Relaxed surfaces of TeO3 (Fddd)

Miller indices refer to the conventional cell with roughly a = 5.5 Å, b = 8.8 Å, c = 18.0 Å. A slab's termination, or an adsorbate's site, needn't be the most stable one. Unless it was free, the lattice is the bulk crystal's, which may come from another functional.

A (111) slab (36 O and 12 Te atoms), relaxed in r2SCAN:
48
Lattice="5.176 0 0 -1.6671 9.286 0 0 0 27.7931" pbc="T T F"
O 2.177 4.546 6.751
O 0.647 6.728 7.699
O 2.941 8.424 8.039
O 2.017 0.155 8.326
Te 1.457 5.018 8.292
O -0.253 1.783 8.825
Te 1.345 7.923 9.031
O -0.209 4.485 9.14
O 2.062 3.454 9.339
Te 0.426 0.067 9.438
O 2.141 6.222 9.64
Te 0.436 2.951 10.22
O -0.244 7.837 10.156
O 2.331 8.867 10.425
O 1.105 1.234 10.842
O 3.999 2.897 11.31
O 1.051 3.885 11.823
O 3.925 5.499 12.32
O 1.053 7.158 12.708
Te -0.543 3.791 12.927
O 3.641 8.193 12.983
O 3.01 0.54 13.477
Te -0.548 6.675 13.705
O 0.121 2.218 13.873
O 3.039 3.288 13.92
Te 2.041 8.117 14.088
O 0.15 4.967 14.316
O 3.028 6.6 14.81
Te 3.702 1.715 14.867
O 0.44 7.634 15.085
O 4.41 0.007 15.473
O 2.109 1.622 15.97
O 4.337 2.609 16.483
O 2.054 4.272 16.951
O -0.839 5.925 17.368
Te 2.724 2.555 17.573
O 1.737 6.955 17.637
O -0.649 8.57 18.153
Te 2.734 5.439 18.355
O 1.097 2.052 18.454
O 3.369 1.021 18.653
Te 0.147 6.869 18.762
O 3.413 3.723 18.968
Te 1.702 0.488 19.501
O 1.143 5.351 19.467
O 3.728 6.368 19.754
O 0.846 8.064 20.094
O 0.982 0.96 21.042

A (110) slab (60 O and 20 Te atoms), relaxed in r2SCAN:
80
Lattice="5.176 0 0 0 17.9309 0 0 0 26.1456" pbc="T T F"
O 0.342 4.362 6.917
O 2.93 13.569 6.917
O 1.121 8.437 7.137
O 3.709 9.494 7.137
O 3.997 6.721 7.26
O 1.409 11.21 7.26
Te 4.705 8.221 8.23
Te 2.117 9.71 8.23
Te 4.797 5.222 8.28
Te 2.209 12.709 8.28
O 3.126 4.936 9.234
O 0.538 12.995 9.234
O 0.314 6.734 9.265
O 3.116 8.443 9.334
O 0.528 9.488 9.334
O 2.902 11.197 9.265
O 0.145 0.528 9.579
O 3.062 2.242 9.628
O 0.474 15.688 9.628
O 2.733 17.403 9.579
O 0.214 3.979 9.698
O 2.802 13.952 9.698
Te 3.727 0.742 10.671
Te 3.76 3.728 10.674
Te 1.172 14.203 10.674
Te 1.139 17.189 10.671
O 4.418 2.229 11.722
O 2.148 3.963 11.739
O 4.736 13.968 11.739
O 1.83 15.702 11.722
O 2.122 0.544 11.755
O 4.71 17.387 11.755
O 4.382 5.034 11.989
O 2.09 6.732 12.036
O 4.388 8.428 11.987
O 1.8 9.503 11.987
O 4.678 11.199 12.036
O 1.794 12.897 11.989
Te 2.787 5.239 13.073
Te 2.787 8.222 13.073
Te 0.199 9.709 13.073
Te 0.199 12.692 13.073
O 3.483 6.732 14.109
O 0.895 11.199 14.109
O 1.191 5.034 14.156
O 1.185 8.428 14.159
O 3.773 9.503 14.159
O 3.779 12.897 14.156
O 3.451 0.544 14.391
O 1.155 2.229 14.424
O 3.425 3.963 14.407
O 0.837 13.968 14.407
O 3.743 15.702 14.424
O 0.863 17.387 14.391
Te 1.846 0.742 15.475
Te 1.813 3.728 15.472
Te 4.401 14.203 15.472
Te 4.434 17.189 15.475
O 0.183 3.979 16.448
O 2.771 13.952 16.448
O 2.511 2.242 16.517
O 5.099 15.688 16.517
O 0.252 0.528 16.567
O 2.84 17.403 16.567
O 2.457 8.443 16.811
O 5.045 9.488 16.811
O 2.447 4.936 16.912
O 0.083 6.734 16.881
O 2.671 11.197 16.881
O 5.035 12.995 16.912
Te 0.776 5.222 17.866
Te 0.868 8.221 17.915
Te 3.456 9.71 17.915
Te 3.364 12.709 17.866
O 1.576 6.721 18.886
O 4.164 11.21 18.886
O 4.452 8.437 19.008
O 1.864 9.494 19.008
O 0.055 4.362 19.228
O 2.643 13.569 19.228

A (101) slab (48 O and 16 Te atoms), relaxed in r2SCAN:
64
Lattice="8.5234 0 0 0 9.4344 0 0 0 25.0045" pbc="T T F"
O 6.827 3.133 7.091
O 1.696 7.85 7.091
O 3.226 0.805 7.236
O 5.298 5.522 7.236
O 3.537 3.483 7.74
O 4.987 8.2 7.74
Te 5.441 3.707 8.022
Te 3.082 8.424 8.022
Te 3.209 1.875 8.827
O 1.282 2.167 8.827
Te 5.315 6.592 8.827
O 7.241 6.885 8.827
O 5.108 2.05 9.055
O 3.415 6.767 9.055
O 3.06 0.073 9.623
O 5.464 4.79 9.623
O 7.452 0.018 9.888
O 1.072 4.735 9.888
O 7.637 2.714 10.525
O 0.887 7.431 10.525
O 2.976 2.71 10.58
Te 1.053 2.928 10.608
O 5.548 7.427 10.58
Te 7.471 7.645 10.608
Te 7.444 1.05 11.543
Te 1.08 5.767 11.543
O 0.847 1.266 11.602
O 7.677 5.983 11.602
O 5.512 1.208 11.677
O 3.012 5.925 11.677
O 1.035 3.961 12.259
O 7.489 8.678 12.259
O 5.296 3.789 12.745
O 3.227 8.506 12.745
O 7.274 1.824 13.327
O 1.25 6.541 13.327
O 3.415 1.766 13.402
O 5.109 6.483 13.402
Te 5.341 1.982 13.462
Te 3.182 6.699 13.462
Te 3.209 0.104 14.396
O 1.286 0.322 14.425
Te 5.314 4.821 14.396
O 7.237 5.039 14.425
O 5.148 0.318 14.479
O 3.375 5.035 14.479
O 5.333 3.014 15.116
O 3.19 7.731 15.116
O 1.202 2.959 15.382
O 7.321 7.676 15.382
O 7.677 0.982 15.95
O 0.847 5.699 15.95
O 2.979 0.865 16.178
Te 1.053 1.157 16.178
O 5.544 5.582 16.178
Te 7.47 5.874 16.178
Te 1.179 4.042 16.983
Te 7.344 8.76 16.983
O 7.799 4.266 17.264
O 0.725 8.983 17.264
O 1.036 2.227 17.768
O 7.488 6.944 17.768
O 2.565 4.616 17.913
O 5.958 9.334 17.913

A (100) slab (48 O and 16 Te atoms), relaxed in r2SCAN:
64
Lattice="8.5234 0 0 -4.2617 8.9654 0 0 0 27.0353" pbc="T T F"
O -1.065 2.241 7.305
O 0.481 4.539 7.889
O 1.65 8.909 7.889
O 0.719 0.431 8.364
O 5.674 4.052 8.364
Te 7.336 0.748 8.556
Te -0.943 3.734 8.556
O -3.196 6.724 8.66
O -1.065 2.241 9.815
O 3.435 4.998 9.832
O -1.304 8.45 9.832
Te 5.367 5.236 9.907
Te -3.236 8.212 9.907
O 3.196 2.241 10.042
O -1.257 5.008 10.036
O 3.388 8.44 10.036
O -3.196 6.724 11.157
O 5.138 0.525 11.279
O 1.272 0.561 11.326
Te 3.2 0.748 11.293
Te 3.193 3.734 11.293
O 5.121 3.921 11.326
O 1.254 3.958 11.279
O 1.065 6.724 11.511
O 3.196 2.241 12.539
O 2.983 5.01 12.75
O -0.852 8.438 12.75
O -0.88 5.021 12.819
Te 1.052 5.23 12.758
Te 1.079 8.219 12.758
O 3.011 8.427 12.819
O -1.065 2.241 13.031
O 1.065 6.724 14.005
O 5.512 0.538 14.217
O 0.88 3.944 14.217
O 0.852 0.527 14.285
Te 7.445 0.747 14.277
Te -1.052 3.736 14.277
O 5.54 3.955 14.285
O -3.196 6.724 14.497
O -1.065 2.241 15.524
O 3.402 5.044 15.709
Te 5.331 5.231 15.742
Te -3.2 8.217 15.742
O -1.272 8.404 15.709
O -1.254 5.008 15.756
O 3.385 8.44 15.756
O 3.196 2.241 15.878
O 5.135 0.526 17
O 1.257 3.957 17
O -3.196 6.724 16.994
Te 3.236 0.754 17.129
Te 3.156 3.729 17.129
O 1.304 0.515 17.203
O 5.088 3.967 17.203
O 1.065 6.724 17.22
O 3.196 2.241 18.375
Te 0.943 5.231 18.479
Te 1.188 8.217 18.479
O 2.85 4.914 18.671
O -0.719 8.534 18.671
O 6.874 0.056 19.146
O -0.481 4.426 19.146
O 1.065 6.724 19.73
